Relaxed crystal structures

Cu3O2 (R-3m), relaxed in r2SCAN:
{"group": "R-3m", "cell": {"a": 5.843, "c": 6.37}, "sites": [["Cu", "9d", 0.5, 0, 0.5], ["O", "6c", 0, 0, 0.2688]]}

PuCu6Ga6 (Immm), relaxed in r2SCAN:
{"group": "Immm", "cell": {"a": 5.055, "b": 8.525, "c": 8.719}, "sites": [["Pu", "2a", 0, 0, 0], ["Cu", "4h", 0, 0.2653, 0.5], ["Cu", "8k", 0.25, 0.25, 0.25], ["Ga", "4g", 0, 0.3468, 0], ["Ga", "4i", 0, 0, 0.3482], ["Ga", "4j", 0.5, 0, 0.1983]]}

MnPt2Cu5 (Pbam), relaxed in r2SCAN:
{"group": "Pbam", "cell": {"a": 5.267, "b": 10.522, "c": 3.713}, "sites": [["Mn", "2a", 0, 0, 0], ["Pt", "4h", 0.252, 0.1247, 0.5], ["Cu", "2c", 0, 0.5, 0], ["Cu", "4g", 0.0038, 0.2514, 0], ["Cu", "4h", 0.2469, 0.372, 0.5]]}
